Relaxed structures from a DFT study of the reaction Ge2H6(g) → GeH3* + GeH3* (dissociative adsorption) at the two atoms of one dimer (bare Si and bare Si) on otherwise H-covered Si(001)-2×1, with one As atom just under the site

They can include metastable forms and reference structures, such as a clean host or a free molecule. Learned potentials proposed many of the starting structures, and made any amorphous part.

A slab (AsH46Si111, net moment 1 μB), relaxed in r2SCAN+rVV10 with the first 64 atoms held:
158
Lattice="15.3748 0 0 0 15.3748 0 0 0 22.5" pbc="T T F"
H 1.922 0.789 6
H 5.766 0.789 6
H 9.609 0.789 6
H 13.453 0.789 6
H 1.922 3.055 6
H 5.766 3.055 6
H 9.609 3.055 6
H 13.453 3.055 6
H 1.922 4.633 6
H 5.766 4.633 6
H 9.609 4.633 6
H 13.453 4.633 6
H 1.922 6.899 6
H 5.766 6.899 6
H 9.609 6.899 6
H 13.453 6.899 6
H 1.922 8.476 6
H 5.766 8.476 6
H 9.609 8.476 6
H 13.453 8.476 6
H 1.922 10.742 6
H 5.766 10.742 6
H 9.609 10.742 6
H 13.453 10.742 6
H 1.922 12.32 6
H 5.766 12.32 6
H 9.609 12.32 6
H 13.453 12.32 6
H 1.922 14.586 6
H 5.766 14.586 6
H 9.609 14.586 6
H 13.453 14.586 6
Si 1.922 1.922 6.968
Si 5.766 1.922 6.968
Si 9.609 1.922 6.968
Si 13.453 1.922 6.968
Si 1.922 5.766 6.968
Si 5.766 5.766 6.968
Si 9.609 5.766 6.968
Si 13.453 5.766 6.968
Si 1.922 9.609 6.968
Si 5.766 9.609 6.968
Si 9.609 9.609 6.968
Si 13.453 9.609 6.968
Si 1.922 13.453 6.968
Si 5.766 13.453 6.968
Si 9.609 13.453 6.968
Si 13.453 13.453 6.968
Si 0 1.922 8.327
Si 3.844 1.922 8.327
Si 7.687 1.922 8.327
Si 11.531 1.922 8.327
Si 0 5.766 8.327
Si 3.844 5.766 8.327
Si 7.687 5.766 8.327
Si 11.531 5.766 8.327
Si 0 9.609 8.327
Si 3.844 9.609 8.327
Si 7.687 9.609 8.327
Si 11.531 9.609 8.327
Si 0 13.453 8.327
Si 3.844 13.453 8.327
Si 7.687 13.453 8.327
Si 11.531 13.453 8.327
Si 3.874 -0.001 9.683
Si 7.653 0 9.683
Si 11.564 0 9.684
Si 15.339 0 9.684
Si 3.868 3.844 9.68
Si 7.652 3.842 9.676
Si 11.565 3.845 9.684
Si 15.338 3.845 9.686
Si 3.878 7.687 9.684
Si 7.661 7.687 9.684
Si 11.568 7.687 9.685
Si 15.343 7.687 9.686
Si 3.883 11.53 9.688
Si 7.656 11.532 9.685
Si 11.563 11.532 9.685
Si 15.341 11.531 9.685
Si 1.919 3.844 10.961
Si 9.602 3.833 10.951
Si 1.925 7.69 10.96
Si 9.614 7.712 10.962
Si 1.924 11.53 10.957
Si 9.609 11.528 10.958
Si 1.919 15.372 10.958
Si 9.608 15.369 10.956
Si 13.451 0.001 11.129
Si 5.764 3.823 11.112
Si 13.449 3.85 11.133
Si 5.771 7.711 11.124
Si 13.454 7.693 11.129
Si 5.773 11.52 11.134
Si 13.452 11.53 11.128
Si 5.763 15.363 11.122
Si 9.659 5.769 12.24
Si 1.916 1.92 12.273
Si 9.608 1.916 12.269
Si 1.931 5.767 12.276
Si 1.929 9.611 12.277
Si 9.603 9.62 12.294
Si 9.608 13.45 12.273
Si 1.922 13.451 12.274
Si 5.751 1.91 12.52
Si 13.448 1.926 12.53
Si 5.734 5.759 12.479
Si 13.449 5.775 12.534
Si 13.448 9.611 12.535
Si 5.77 13.446 12.53
Si 13.449 13.453 12.529
Si 5.802 9.61 12.56
Si 7.783 1.912 13.748
As 7.814 5.847 13.749
Si 0.106 1.922 13.771
Si 3.727 1.917 13.767
Si 11.413 1.927 13.77
Si 0.114 5.77 13.772
Si 3.742 5.767 13.786
Si 11.417 5.806 13.794
Si 7.829 9.519 13.817
Si 0.112 9.608 13.766
Si 3.748 9.61 13.765
Si 11.422 9.608 13.778
Si 3.736 13.449 13.766
Si 7.8 13.434 13.772
Si 0.108 13.45 13.766
Si 11.417 13.452 13.769
Si 8.396 3.846 14.94
Si 10.652 7.711 14.927
Si 10.809 0.002 14.986
Si 0.719 3.845 14.988
Si 3.128 3.837 14.991
Si 10.802 3.861 14.973
Si 0.727 7.691 14.991
Si 3.137 7.697 14.995
Si 0.72 11.529 14.987
Si 3.129 11.528 14.987
Si 8.401 11.497 14.986
Si 10.811 11.532 14.99
Si 0.716 15.372 14.987
Si 3.124 15.369 14.987
Si 8.402 15.37 14.986
Si 8.253 7.697 15.339
H 7.799 3.983 16.299
H 3.661 0.001 16.38
H 7.863 0.011 16.379
H 11.342 0.009 16.381
H 0.188 3.845 16.383
H 3.664 3.834 16.384
H 11.279 3.855 16.387
H 0.192 7.687 16.384
H 3.671 7.69 16.388
H 0.185 11.529 16.38
H 3.664 11.533 16.381
H 7.88 11.533 16.385
H 11.35 11.545 16.382
H 0.181 15.373 16.381

A slab (AsH46Si111, net moment 1 μB), relaxed in r2SCAN+rVV10 with the first 64 atoms held:
158
Lattice="15.3748 0 0 0 15.3748 0 0 0 22.5" pbc="T T F"
H 1.922 0.789 6
H 5.766 0.789 6
H 9.609 0.789 6
H 13.453 0.789 6
H 1.922 3.055 6
H 5.766 3.055 6
H 9.609 3.055 6
H 13.453 3.055 6
H 1.922 4.633 6
H 5.766 4.633 6
H 9.609 4.633 6
H 13.453 4.633 6
H 1.922 6.899 6
H 5.766 6.899 6
H 9.609 6.899 6
H 13.453 6.899 6
H 1.922 8.476 6
H 5.766 8.476 6
H 9.609 8.476 6
H 13.453 8.476 6
H 1.922 10.742 6
H 5.766 10.742 6
H 9.609 10.742 6
H 13.453 10.742 6
H 1.922 12.32 6
H 5.766 12.32 6
H 9.609 12.32 6
H 13.453 12.32 6
H 1.922 14.586 6
H 5.766 14.586 6
H 9.609 14.586 6
H 13.453 14.586 6
Si 1.922 1.922 6.968
Si 5.766 1.922 6.968
Si 9.609 1.922 6.968
Si 13.453 1.922 6.968
Si 1.922 5.766 6.968
Si 5.766 5.766 6.968
Si 9.609 5.766 6.968
Si 13.453 5.766 6.968
Si 1.922 9.609 6.968
Si 5.766 9.609 6.968
Si 9.609 9.609 6.968
Si 13.453 9.609 6.968
Si 1.922 13.453 6.968
Si 5.766 13.453 6.968
Si 9.609 13.453 6.968
Si 13.453 13.453 6.968
Si 0 1.922 8.327
Si 3.844 1.922 8.327
Si 7.687 1.922 8.327
Si 11.531 1.922 8.327
Si 0 5.766 8.327
Si 3.844 5.766 8.327
Si 7.687 5.766 8.327
Si 11.531 5.766 8.327
Si 0 9.609 8.327
Si 3.844 9.609 8.327
Si 7.687 9.609 8.327
Si 11.531 9.609 8.327
Si 0 13.453 8.327
Si 3.844 13.453 8.327
Si 7.687 13.453 8.327
Si 11.531 13.453 8.327
Si 3.875 -0.001 9.684
Si 7.656 0 9.684
Si 11.566 0 9.683
Si 15.341 0 9.683
Si 3.868 3.844 9.681
Si 7.656 3.843 9.677
Si 11.57 3.844 9.682
Si 15.337 3.845 9.686
Si 3.871 7.687 9.684
Si 7.66 7.687 9.68
Si 11.568 7.687 9.687
Si 15.337 7.687 9.686
Si 3.879 11.53 9.688
Si 7.658 11.532 9.686
Si 11.565 11.532 9.685
Si 15.337 11.531 9.687
Si 9.608 3.831 10.949
Si 1.918 3.844 10.961
Si 1.92 7.69 10.96
Si 9.607 7.709 10.961
Si 1.92 11.53 10.957
Si 9.611 11.528 10.96
Si 1.92 15.373 10.958
Si 9.611 15.369 10.957
Si 13.454 -0.001 11.127
Si 5.767 3.822 11.111
Si 13.45 3.854 11.136
Si 5.77 7.71 11.116
Si 13.454 7.693 11.136
Si 5.771 11.527 11.13
Si 13.449 11.523 11.134
Si 5.766 15.366 11.124
Si 9.698 5.766 12.236
Si 1.918 1.92 12.273
Si 9.617 1.916 12.269
Si 1.925 5.767 12.275
Si 1.917 9.611 12.278
Si 9.631 9.617 12.294
Si 9.615 13.45 12.274
Si 1.921 13.451 12.274
Si 5.756 1.913 12.526
Si 13.452 1.924 12.525
Si 5.719 5.763 12.473
Si 13.434 5.775 12.543
Si 5.775 9.61 12.546
Si 13.424 9.608 12.548
Si 5.771 13.449 12.534
Si 13.45 13.452 12.526
Si 7.793 1.917 13.749
As 7.826 5.804 13.723
Si 0.107 1.922 13.769
Si 3.728 1.917 13.768
Si 11.423 1.926 13.769
Si 0.107 5.771 13.77
Si 3.735 5.768 13.789
Si 11.414 5.87 13.822
Si 11.405 9.522 13.816
Si 0.099 9.608 13.765
Si 3.733 9.611 13.767
Si 7.811 9.603 13.78
Si 7.806 13.449 13.771
Si 11.423 13.44 13.771
Si 0.107 13.45 13.766
Si 3.735 13.45 13.766
Si 8.414 0.003 14.989
Si 0.716 3.846 14.987
Si 3.125 3.836 14.992
Si 8.439 3.832 14.953
Si 10.844 3.879 14.959
Si 0.714 7.691 14.992
Si 3.124 7.698 14.996
Si 8.617 7.73 14.979
Si 0.714 11.528 14.986
Si 3.123 11.531 14.989
Si 8.428 11.529 14.996
Si 10.839 11.501 14.979
Si 0.715 15.372 14.986
Si 3.124 15.37 14.988
Si 10.822 15.372 14.984
Si 10.997 7.689 15.297
H 7.826 3.984 16.303
H 0.182 -0.001 16.38
H 3.661 0.001 16.38
H 7.872 0.016 16.38
H 11.35 0.007 16.38
H 0.187 3.844 16.383
H 3.663 3.836 16.384
H 11.304 3.857 16.379
H 0.185 7.686 16.387
H 3.666 7.692 16.386
H 0.182 11.532 16.38
H 3.661 11.531 16.381
H 7.884 11.539 16.386
H 11.355 11.538 16.38

A slab (AsH46Si111, net moment 1 μB), relaxed in r2SCAN+rVV10 with the first 64 atoms held:
158
Lattice="15.3748 0 0 0 15.3748 0 0 0 27.5" pbc="T T F"
H 1.922 0.789 6
H 5.766 0.789 6
H 9.609 0.789 6
H 13.453 0.789 6
H 1.922 3.055 6
H 5.766 3.055 6
H 9.609 3.055 6
H 13.453 3.055 6
H 1.922 4.633 6
H 5.766 4.633 6
H 9.609 4.633 6
H 13.453 4.633 6
H 1.922 6.899 6
H 5.766 6.899 6
H 9.609 6.899 6
H 13.453 6.899 6
H 1.922 8.476 6
H 5.766 8.476 6
H 9.609 8.476 6
H 13.453 8.476 6
H 1.922 10.742 6
H 5.766 10.742 6
H 9.609 10.742 6
H 13.453 10.742 6
H 1.922 12.32 6
H 5.766 12.32 6
H 9.609 12.32 6
H 13.453 12.32 6
H 1.922 14.586 6
H 5.766 14.586 6
H 9.609 14.586 6
H 13.453 14.586 6
Si 1.922 1.922 6.968
Si 5.766 1.922 6.968
Si 9.609 1.922 6.968
Si 13.453 1.922 6.968
Si 1.922 5.766 6.968
Si 5.766 5.766 6.968
Si 9.609 5.766 6.968
Si 13.453 5.766 6.968
Si 1.922 9.609 6.968
Si 5.766 9.609 6.968
Si 9.609 9.609 6.968
Si 13.453 9.609 6.968
Si 1.922 13.453 6.968
Si 5.766 13.453 6.968
Si 9.609 13.453 6.968
Si 13.453 13.453 6.968
Si 0 1.922 8.327
Si 3.844 1.922 8.327
Si 7.687 1.922 8.327
Si 11.531 1.922 8.327
Si 0 5.766 8.327
Si 3.844 5.766 8.327
Si 7.687 5.766 8.327
Si 11.531 5.766 8.327
Si 0 9.609 8.327
Si 3.844 9.609 8.327
Si 7.687 9.609 8.327
Si 11.531 9.609 8.327
Si 0 13.453 8.327
Si 3.844 13.453 8.327
Si 7.687 13.453 8.327
Si 11.531 13.453 8.327
Si 3.874 -0.001 9.683
Si 7.654 0 9.683
Si 11.563 0 9.684
Si 15.339 0 9.685
Si 3.868 3.844 9.68
Si 7.652 3.842 9.676
Si 11.565 3.844 9.684
Si 15.338 3.845 9.686
Si 3.877 7.687 9.684
Si 7.66 7.687 9.684
Si 11.568 7.687 9.684
Si 15.343 7.687 9.686
Si 3.883 11.53 9.688
Si 7.656 11.532 9.685
Si 11.563 11.532 9.685
Si 15.341 11.531 9.685
Si 1.919 3.844 10.961
Si 9.602 3.832 10.951
Si 1.925 7.69 10.96
Si 9.613 7.712 10.961
Si 1.924 11.53 10.957
Si 9.609 11.529 10.958
Si 1.919 15.372 10.958
Si 9.608 15.369 10.956
Si 13.45 0.001 11.129
Si 5.764 3.824 11.112
Si 13.449 3.85 11.133
Si 5.771 7.711 11.124
Si 13.454 7.693 11.129
Si 5.773 11.52 11.134
Si 13.452 11.531 11.128
Si 5.763 15.363 11.122
Si 9.659 5.77 12.24
Si 1.916 1.92 12.273
Si 9.607 1.916 12.27
Si 1.93 5.767 12.276
Si 1.929 9.611 12.277
Si 9.602 9.62 12.294
Si 9.607 13.45 12.274
Si 1.921 13.451 12.274
Si 5.751 1.91 12.52
Si 13.448 1.925 12.53
Si 5.733 5.759 12.48
Si 13.449 5.775 12.534
Si 13.448 9.611 12.534
Si 5.769 13.446 12.53
Si 13.449 13.453 12.529
Si 5.801 9.61 12.56
Si 7.783 1.912 13.749
As 7.814 5.847 13.749
Si 0.106 1.922 13.771
Si 3.727 1.917 13.767
Si 11.413 1.927 13.77
Si 0.114 5.77 13.772
Si 3.741 5.767 13.787
Si 11.417 5.805 13.792
Si 7.829 9.518 13.817
Si 0.111 9.609 13.766
Si 3.747 9.61 13.765
Si 11.422 9.608 13.777
Si 3.735 13.449 13.766
Si 7.799 13.434 13.772
Si 0.108 13.45 13.767
Si 11.417 13.452 13.769
Si 8.396 3.845 14.941
Si 10.654 7.711 14.926
Si 10.809 0.002 14.986
Si 0.719 3.845 14.988
Si 3.128 3.837 14.991
Si 10.801 3.861 14.972
Si 0.724 7.691 14.99
Si 3.134 7.697 14.995
Si 0.72 11.529 14.987
Si 3.129 11.528 14.988
Si 8.4 11.497 14.985
Si 10.809 11.532 14.99
Si 0.716 15.372 14.987
Si 3.124 15.369 14.987
Si 8.401 15.37 14.987
Si 8.257 7.696 15.339
H 7.799 3.984 16.3
H 3.661 0.002 16.38
H 7.863 0.011 16.379
H 11.342 0.009 16.381
H 0.187 3.846 16.383
H 3.664 3.834 16.385
H 11.279 3.857 16.386
H 0.189 7.687 16.384
H 3.669 7.691 16.388
H 0.185 11.529 16.38
H 3.664 11.533 16.381
H 7.88 11.533 16.385
H 11.349 11.543 16.382
H 0.181 15.373 16.381

A slab (AsGe2H52Si111, net moment 1 μB), relaxed in r2SCAN+rVV10 with the first 64 atoms held:
166
Lattice="15.3748 0 0 0 15.3748 0 0 0 27.5" pbc="T T F"
H 1.922 0.789 6
H 5.766 0.789 6
H 9.609 0.789 6
H 13.453 0.789 6
H 1.922 3.055 6
H 5.766 3.055 6
H 9.609 3.055 6
H 13.453 3.055 6
H 1.922 4.633 6
H 5.766 4.633 6
H 9.609 4.633 6
H 13.453 4.633 6
H 1.922 6.899 6
H 5.766 6.899 6
H 9.609 6.899 6
H 13.453 6.899 6
H 1.922 8.476 6
H 5.766 8.476 6
H 9.609 8.476 6
H 13.453 8.476 6
H 1.922 10.742 6
H 5.766 10.742 6
H 9.609 10.742 6
H 13.453 10.742 6
H 1.922 12.32 6
H 5.766 12.32 6
H 9.609 12.32 6
H 13.453 12.32 6
H 1.922 14.586 6
H 5.766 14.586 6
H 9.609 14.586 6
H 13.453 14.586 6
Si 1.922 1.922 6.968
Si 5.766 1.922 6.968
Si 9.609 1.922 6.968
Si 13.453 1.922 6.968
Si 1.922 5.766 6.968
Si 5.766 5.766 6.968
Si 9.609 5.766 6.968
Si 13.453 5.766 6.968
Si 1.922 9.609 6.968
Si 5.766 9.609 6.968
Si 9.609 9.609 6.968
Si 13.453 9.609 6.968
Si 1.922 13.453 6.968
Si 5.766 13.453 6.968
Si 9.609 13.453 6.968
Si 13.453 13.453 6.968
Si 0 1.922 8.327
Si 3.844 1.922 8.327
Si 7.687 1.922 8.327
Si 11.531 1.922 8.327
Si 0 5.766 8.327
Si 3.844 5.766 8.327
Si 7.687 5.766 8.327
Si 11.531 5.766 8.327
Si 0 9.609 8.327
Si 3.844 9.609 8.327
Si 7.687 9.609 8.327
Si 11.531 9.609 8.327
Si 0 13.453 8.327
Si 3.844 13.453 8.327
Si 7.687 13.453 8.327
Si 11.531 13.453 8.327
Si 3.872 -0.001 9.683
Si 7.652 0 9.681
Si 11.564 0 9.684
Si 15.339 0 9.684
Si 3.867 3.844 9.68
Si 7.653 3.842 9.674
Si 11.566 3.845 9.686
Si 15.337 3.846 9.687
Si 3.876 7.687 9.685
Si 7.662 7.688 9.684
Si 11.569 7.687 9.686
Si 15.343 7.687 9.687
Si 3.882 11.53 9.688
Si 7.658 11.533 9.684
Si 11.565 11.532 9.687
Si 15.341 11.531 9.686
Si 1.918 3.845 10.962
Si 9.6 3.833 10.95
Si 1.924 7.69 10.963
Si 9.614 7.712 10.962
Si 1.924 11.529 10.957
Si 9.609 11.527 10.958
Si 1.918 15.373 10.958
Si 9.606 15.369 10.953
Si 13.452 0.001 11.129
Si 5.766 3.822 11.109
Si 13.45 3.852 11.137
Si 5.772 7.711 11.122
Si 13.455 7.694 11.133
Si 5.774 11.522 11.13
Si 13.453 11.528 11.132
Si 5.762 15.364 11.12
Si 9.659 5.769 12.24
Si 1.915 1.92 12.274
Si 9.606 1.915 12.266
Si 1.929 5.767 12.279
Si 1.928 9.611 12.28
Si 9.605 9.62 12.296
Si 1.921 13.451 12.275
Si 9.606 13.451 12.269
Si 5.751 1.91 12.518
Si 13.449 1.926 12.53
Si 5.738 5.757 12.475
Si 13.45 5.778 12.542
Si 13.45 9.608 12.544
Si 5.769 13.447 12.528
Si 13.45 13.453 12.53
Si 5.805 9.614 12.553
Si 7.782 1.911 13.746
As 7.813 5.846 13.747
Si 0.106 1.923 13.773
Si 3.728 1.917 13.766
Si 11.413 1.926 13.765
Si 0.117 5.772 13.784
Si 3.749 5.763 13.78
Si 11.413 5.805 13.795
Si 7.827 9.519 13.815
Si 0.116 9.608 13.777
Si 3.755 9.615 13.759
Si 11.421 9.607 13.787
Si 0.109 13.45 13.769
Si 7.799 13.435 13.769
Si 3.736 13.45 13.765
Si 11.416 13.454 13.763
Si 8.394 3.844 14.938
Si 10.634 7.709 14.925
Si 10.81 0.002 14.983
Si 0.723 3.843 14.994
Si 3.132 3.837 14.991
Si 10.799 3.857 14.97
Si 0.758 7.693 14.991
Si 3.163 7.697 14.985
Si 0.725 11.531 14.993
Si 3.134 11.529 14.987
Si 8.397 11.498 14.983
Si 10.806 11.539 14.988
Si 0.716 15.373 14.988
Si 3.125 15.37 14.987
Si 8.402 15.37 14.985
Si 8.237 7.697 15.341
H 13.366 5.913 16.191
H 13.427 9.439 16.209
H 7.796 3.981 16.297
H 0.183 0 16.382
H 3.663 0.003 16.379
H 7.863 0.011 16.377
H 11.344 0.008 16.377
H 0.196 3.838 16.391
H 3.673 3.834 16.382
H 11.271 3.832 16.385
H 0.269 7.692 16.401
H 3.695 7.691 16.379
H 0.194 11.533 16.388
H 3.672 11.533 16.379
H 7.876 11.536 16.383
H 11.341 11.578 16.38
Ge 13.174 6.474 17.6
Ge 13.065 8.879 17.583
H 11.66 9.353 17.939
H 11.894 5.884 18.181
H 14.357 6.003 18.444
H 14.052 9.453 18.599

A slab (AsGe2H52Si111, net moment 1 μB), relaxed in r2SCAN+rVV10 with the first 64 atoms held:
166
Lattice="15.3748 0 0 0 15.3748 0 0 0 27.5" pbc="T T F"
H 1.922 0.789 6
H 5.766 0.789 6
H 9.609 0.789 6
H 13.453 0.789 6
H 1.922 3.055 6
H 5.766 3.055 6
H 9.609 3.055 6
H 13.453 3.055 6
H 1.922 4.633 6
H 5.766 4.633 6
H 9.609 4.633 6
H 13.453 4.633 6
H 1.922 6.899 6
H 5.766 6.899 6
H 9.609 6.899 6
H 13.453 6.899 6
H 1.922 8.476 6
H 5.766 8.476 6
H 9.609 8.476 6
H 13.453 8.476 6
H 1.922 10.742 6
H 5.766 10.742 6
H 9.609 10.742 6
H 13.453 10.742 6
H 1.922 12.32 6
H 5.766 12.32 6
H 9.609 12.32 6
H 13.453 12.32 6
H 1.922 14.586 6
H 5.766 14.586 6
H 9.609 14.586 6
H 13.453 14.586 6
Si 1.922 1.922 6.968
Si 5.766 1.922 6.968
Si 9.609 1.922 6.968
Si 13.453 1.922 6.968
Si 1.922 5.766 6.968
Si 5.766 5.766 6.968
Si 9.609 5.766 6.968
Si 13.453 5.766 6.968
Si 1.922 9.609 6.968
Si 5.766 9.609 6.968
Si 9.609 9.609 6.968
Si 13.453 9.609 6.968
Si 1.922 13.453 6.968
Si 5.766 13.453 6.968
Si 9.609 13.453 6.968
Si 13.453 13.453 6.968
Si 0 1.922 8.327
Si 3.844 1.922 8.327
Si 7.687 1.922 8.327
Si 11.531 1.922 8.327
Si 0 5.766 8.327
Si 3.844 5.766 8.327
Si 7.687 5.766 8.327
Si 11.531 5.766 8.327
Si 0 9.609 8.327
Si 3.844 9.609 8.327
Si 7.687 9.609 8.327
Si 11.531 9.609 8.327
Si 0 13.453 8.327
Si 3.844 13.453 8.327
Si 7.687 13.453 8.327
Si 11.531 13.453 8.327
Si 3.873 -0.001 9.683
Si 7.653 0 9.682
Si 11.564 0 9.684
Si 15.34 0.001 9.684
Si 3.868 3.843 9.68
Si 7.653 3.842 9.675
Si 11.567 3.844 9.684
Si 15.339 3.845 9.686
Si 3.876 7.688 9.685
Si 7.66 7.688 9.683
Si 11.567 7.687 9.685
Si 15.343 7.687 9.686
Si 3.882 11.529 9.689
Si 7.655 11.532 9.684
Si 11.564 11.532 9.686
Si 15.341 11.531 9.686
Si 9.603 3.831 10.949
Si 1.919 3.843 10.962
Si 1.924 7.69 10.962
Si 9.613 7.714 10.961
Si 1.923 11.528 10.958
Si 9.608 11.53 10.957
Si 1.919 15.372 10.959
Si 9.607 15.371 10.955
Si 13.451 0.001 11.129
Si 5.765 3.821 11.109
Si 13.451 3.849 11.134
Si 5.771 7.711 11.124
Si 13.455 7.695 11.13
Si 5.773 11.52 11.133
Si 13.453 11.529 11.13
Si 5.763 15.363 11.122
Si 9.66 5.769 12.235
Si 1.916 1.919 12.274
Si 9.608 1.916 12.27
Si 1.931 5.766 12.277
Si 1.926 9.611 12.281
Si 9.6 9.623 12.294
Si 1.921 13.45 12.275
Si 9.604 13.452 12.27
Si 5.752 1.91 12.52
Si 13.449 1.925 12.532
Si 5.733 5.757 12.474
Si 13.453 5.776 12.533
Si 13.449 9.61 12.54
Si 5.769 13.446 12.53
Si 13.451 13.453 12.528
Si 5.803 9.612 12.559
Si 7.783 1.912 13.748
As 7.812 5.842 13.741
Si 0.107 1.921 13.772
Si 3.727 1.916 13.767
Si 11.414 1.928 13.772
Si 0.116 5.769 13.776
Si 3.745 5.764 13.783
Si 11.419 5.802 13.786
Si 7.828 9.52 13.82
Si 0.111 9.606 13.777
Si 3.75 9.612 13.763
Si 11.419 9.61 13.778
Si 0.108 13.449 13.769
Si 3.735 13.449 13.766
Si 7.798 13.435 13.772
Si 11.417 13.455 13.761
Si 8.395 3.846 14.939
Si 10.636 7.705 14.902
Si 10.809 0.001 14.985
Si 0.721 3.843 14.991
Si 3.13 3.837 14.991
Si 10.801 3.864 14.973
Si 0.741 7.688 14.993
Si 3.147 7.696 14.989
Si 0.721 11.529 14.993
Si 3.13 11.528 14.989
Si 8.4 11.5 14.989
Si 10.808 11.539 14.984
Si 0.716 15.371 14.988
Si 3.124 15.368 14.988
Si 8.402 15.37 14.987
Si 8.247 7.688 15.336
H 7.797 3.989 16.297
H 13.296 9.411 16.279
H 3.662 0.001 16.38
H 7.864 0.012 16.379
H 11.343 0.003 16.379
H 0.19 3.844 16.386
H 3.667 3.834 16.384
H 11.279 3.868 16.386
H 0.235 7.675 16.396
H 3.682 7.689 16.382
H 0.189 11.532 16.388
H 3.668 11.533 16.381
H 7.882 11.542 16.39
H 11.361 11.578 16.371
H 0.183 15.373 16.383
H 13.004 7.195 17.347
H 9.764 9.43 17.421
Ge 12.971 8.7 17.593
Ge 10.853 9.404 18.489
H 14.081 9.041 18.59
H 10.978 10.804 19.082
H 10.421 8.445 19.594

A slab (AsGe2H52Si111, net moment 1 μB), relaxed in r2SCAN+rVV10 with the first 64 atoms held:
166
Lattice="15.3748 0 0 0 15.3748 0 0 0 27.5" pbc="T T F"
H 1.922 0.789 6
H 5.766 0.789 6
H 9.609 0.789 6
H 13.453 0.789 6
H 1.922 3.055 6
H 5.766 3.055 6
H 9.609 3.055 6
H 13.453 3.055 6
H 1.922 4.633 6
H 5.766 4.633 6
H 9.609 4.633 6
H 13.453 4.633 6
H 1.922 6.899 6
H 5.766 6.899 6
H 9.609 6.899 6
H 13.453 6.899 6
H 1.922 8.476 6
H 5.766 8.476 6
H 9.609 8.476 6
H 13.453 8.476 6
H 1.922 10.742 6
H 5.766 10.742 6
H 9.609 10.742 6
H 13.453 10.742 6
H 1.922 12.32 6
H 5.766 12.32 6
H 9.609 12.32 6
H 13.453 12.32 6
H 1.922 14.586 6
H 5.766 14.586 6
H 9.609 14.586 6
H 13.453 14.586 6
Si 1.922 1.922 6.968
Si 5.766 1.922 6.968
Si 9.609 1.922 6.968
Si 13.453 1.922 6.968
Si 1.922 5.766 6.968
Si 5.766 5.766 6.968
Si 9.609 5.766 6.968
Si 13.453 5.766 6.968
Si 1.922 9.609 6.968
Si 5.766 9.609 6.968
Si 9.609 9.609 6.968
Si 13.453 9.609 6.968
Si 1.922 13.453 6.968
Si 5.766 13.453 6.968
Si 9.609 13.453 6.968
Si 13.453 13.453 6.968
Si 0 1.922 8.327
Si 3.844 1.922 8.327
Si 7.687 1.922 8.327
Si 11.531 1.922 8.327
Si 0 5.766 8.327
Si 3.844 5.766 8.327
Si 7.687 5.766 8.327
Si 11.531 5.766 8.327
Si 0 9.609 8.327
Si 3.844 9.609 8.327
Si 7.687 9.609 8.327
Si 11.531 9.609 8.327
Si 0 13.453 8.327
Si 3.844 13.453 8.327
Si 7.687 13.453 8.327
Si 11.531 13.453 8.327
Si 3.874 -0.001 9.683
Si 7.652 0 9.682
Si 11.564 0 9.684
Si 15.34 0 9.684
Si 3.868 3.844 9.68
Si 7.652 3.843 9.675
Si 11.566 3.844 9.683
Si 15.339 3.845 9.686
Si 3.877 7.687 9.685
Si 7.661 7.688 9.685
Si 11.567 7.687 9.685
Si 15.343 7.687 9.686
Si 3.882 11.53 9.689
Si 7.656 11.532 9.685
Si 11.563 11.532 9.685
Si 15.342 11.531 9.685
Si 9.602 3.831 10.949
Si 1.919 3.844 10.962
Si 1.925 7.69 10.961
Si 9.614 7.713 10.964
Si 1.924 11.529 10.957
Si 9.609 11.528 10.959
Si 1.919 15.372 10.958
Si 9.607 15.369 10.954
Si 13.451 0.001 11.127
Si 5.764 3.823 11.112
Si 13.45 3.849 11.132
Si 5.771 7.711 11.126
Si 13.454 7.694 11.13
Si 5.773 11.52 11.135
Si 13.453 11.531 11.127
Si 5.763 15.364 11.123
Si 9.658 5.767 12.239
Si 1.916 1.92 12.274
Si 9.606 1.915 12.268
Si 1.93 5.767 12.276
Si 1.928 9.611 12.278
Si 9.601 9.622 12.298
Si 1.921 13.451 12.274
Si 9.606 13.451 12.27
Si 5.752 1.911 12.522
Si 13.449 1.925 12.528
Si 5.732 5.758 12.479
Si 13.45 5.774 12.532
Si 13.448 9.612 12.535
Si 5.769 13.446 12.53
Si 13.45 13.454 12.528
Si 5.801 9.611 12.562
Si 7.784 1.913 13.75
As 7.814 5.843 13.747
Si 0.106 1.922 13.771
Si 3.727 1.917 13.768
Si 11.414 1.925 13.765
Si 0.114 5.77 13.772
Si 3.741 5.767 13.788
Si 11.419 5.8 13.79
Si 7.828 9.52 13.823
Si 0.111 9.609 13.767
Si 3.747 9.61 13.767
Si 11.423 9.611 13.781
Si 3.735 13.449 13.766
Si 7.8 13.434 13.771
Si 0.108 13.45 13.767
Si 11.417 13.453 13.763
Si 8.399 3.845 14.944
Si 10.653 7.708 14.915
Si 10.811 0.001 14.983
Si 0.718 3.845 14.989
Si 3.127 3.837 14.992
Si 10.806 3.856 14.973
Si 0.723 7.691 14.992
Si 3.134 7.697 14.996
Si 0.72 11.53 14.988
Si 3.128 11.529 14.988
Si 8.4 11.501 14.991
Si 10.812 11.539 14.993
Si 0.715 15.372 14.987
Si 3.124 15.369 14.988
Si 8.403 15.37 14.986
Si 8.253 7.691 15.337
H 7.801 3.985 16.303
H 3.661 0.001 16.381
H 7.866 0.01 16.378
H 11.345 0.008 16.377
H 0.186 3.845 16.384
H 3.663 3.834 16.386
H 11.294 3.838 16.382
H 0.188 7.687 16.385
H 3.668 7.69 16.389
H 0.184 11.53 16.381
H 3.663 11.534 16.382
H 7.872 11.549 16.387
H 11.365 11.569 16.378
H 0.181 15.373 16.381
H 9.735 9.63 17.306
H 9.993 5.837 17.737
H 12.219 6.884 18.029
Ge 10.804 6.803 18.594
Ge 9.785 8.974 18.683
H 8.364 8.874 19.224
H 10.596 9.884 19.605
H 10.888 6.233 20.01
